Relaxed point defects in Nb8Ni2PdSb4 (I-42m)

Each is one defect in a periodic cell, named by the atoms that it adds and removes. Nearby atoms may have rearranged, and its site needn't be the most stable one. Unless it was free, the lattice is the bulk crystal's, which may come from another functional.

One interstitial Ne atom (Nb40NeNi10Pd5Sb20), relaxed in r2SCAN with the lattice free:
76
Lattice="0 -10.5687 -0.0004 -5.2839 5.2848 12.2499 -21.1364 0.001 24.4989" pbc="T T T"
Nb -0.865 -3.146 1.179
Sb -1.626 -1.626 3.523
Nb -2.208 -4.469 3.596
Nb -3.141 -9.753 3.695
Sb -3.698 -3.698 5.966
Nb -4.483 -8.431 6.112
Nb -3.14 -0.87 6.056
Pd -5.318 -5.318 7.188
Ni -5.316 -0.032 7.319
Nb -6.147 -8.428 8.511
Nb -4.485 -2.203 8.511
Sb -7.001 -3.631 8.575
Ne -5.313 -5.313 9.773
Ni -5.316 -0.031 9.77
Sb -7.001 -7.001 10.965
Nb -8.429 -4.485 11.029
Nb -6.147 -2.203 11.03
Nb -7.505 0.779 10.955
Sb -8.991 -1.64 11.123
Ni -5.316 -0.032 12.221
Sb -9.002 1.567 13.316
Nb -8.43 -6.149 13.428
Nb -11.437 -7.492 13.484
Nb -9.763 -3.139 13.484
Nb -7.492 -0.869 13.484
Sb -6.935 -3.697 13.576
Ni -10.6 -5.316 14.675
Pd -10.6 -0.031 14.664
Nb -11.447 -3.141 15.845
Nb -9.752 3.077 15.846
Nb -12.776 -6.163 15.945
Sb -9.006 -1.625 16.017
Sb -12.194 1.563 16.017
Ni -10.6 -5.316 17.114
Sb -12.22 -1.651 18.214
Nb -12.776 -4.479 18.306
Nb -15.047 -2.208 18.306
Nb -13.715 0.802 18.362
Nb -11.433 3.083 18.361
Sb -14.287 -6.913 18.474
Ni -15.884 -0.031 19.569
Sb -17.493 -6.925 20.667
Sb -14.276 -3.707 20.667
Nb -16.694 -2.221 20.835
Nb -13.712 -0.862 20.76
Nb -15.075 2.159 20.836
Nb -12.789 4.443 20.835
Pd -15.885 -5.316 22.019
Ni -15.884 -0.031 22.02
Sb -19.482 -8.914 23.214
Nb -18.979 -6.124 23.204
Nb -15.074 -2.221 23.204
Nb -16.693 2.159 23.205
Nb -18.056 -0.862 23.279
Sb -17.492 -3.706 23.372
Ni -15.884 -0.031 24.471
Pd -21.167 -0.03 24.606
Sb -17.482 3.655 25.566
Nb -20.336 -7.485 25.678
Nb -18.992 -4.478 25.733
Nb -18.054 0.802 25.678
Sb -19.549 -1.65 25.825
Ni -21.169 -5.315 26.925
Sb -19.574 1.563 28.022
Nb -18.993 4.406 28.095
Nb -22.016 -7.491 28.194
Nb -20.321 -3.14 28.194
Ni -21.168 -5.315 29.364
Pd -21.168 -0.031 29.375
Nb -23.338 -6.148 30.61
Nb -22.006 -3.139 30.555
Sb -22.766 1.567 30.724
Nb -23.339 -4.484 33.01
Nb -24.262 0.779 33.085
Sb -24.767 3.568 33.075
Nb -25.621 2.141 35.529
